Relaxed crystal structures

ZnGa2N2 (R-3m), relaxed in r2SCAN:
{"group": "R-3m", "cell": {"a": 3.082, "c": 21.327}, "sites": [["Zn", "3a", 0, 0, 0], ["Ga", "6c", 0, 0, 0.4422], ["N", "6c", 0, 0, 0.268]]}

MgGa2GeN4 (Cmc21), relaxed in r2SCAN:
{"group": "Cmc2_1", "cell": {"a": 6.463, "b": 10.994, "c": 5.186}, "sites": [["Ga", "8b", 0.2447, 0.9162, 0], ["Mg", "4a", 0, 0.6666, 0.9953], ["Ge", "4a", 0, 0.1643, 0.0013], ["N", "8b", 0.2344, 0.9161, 0.3763], ["N", "4a", 0, 0.6703, 0.3979], ["N", "4a", 0, 0.1605, 0.3598]]}

MgGaAlSiN4 (I-4), relaxed in r2SCAN:
{"group": "I-4", "cell": {"a": 4.499, "c": 8.47}, "sites": [["Mg", "2a", 0, 0, 0], ["Si", "2b", 0, 0, 0.5], ["Al", "2c", 0, 0.5, 0.25], ["Ga", "2d", 0, 0.5, 0.75], ["N", "8g", 0.2144, 0.2275, 0.3765]]}

MgGa3GeN5 (C2221), relaxed in r2SCAN:
{"group": "C222_1", "cell": {"a": 22.156, "b": 4.555, "c": 4.552}, "sites": [["Ge", "4a", 0.1496, 0, 0], ["Mg", "4a", 0.3491, 0, 0], ["Ga", "4a", 0.5507, 0, 0], ["Ga", "4a", 0.7501, 0, 0], ["Ga", "4a", 0.9505, 0, 0], ["N", "4b", 0, 0.2565, 0.25], ["N", "8c", 0.1, 0.2342, 0.7638], ["N", "8c", 0.2004, 0.2314, 0.2308]]}
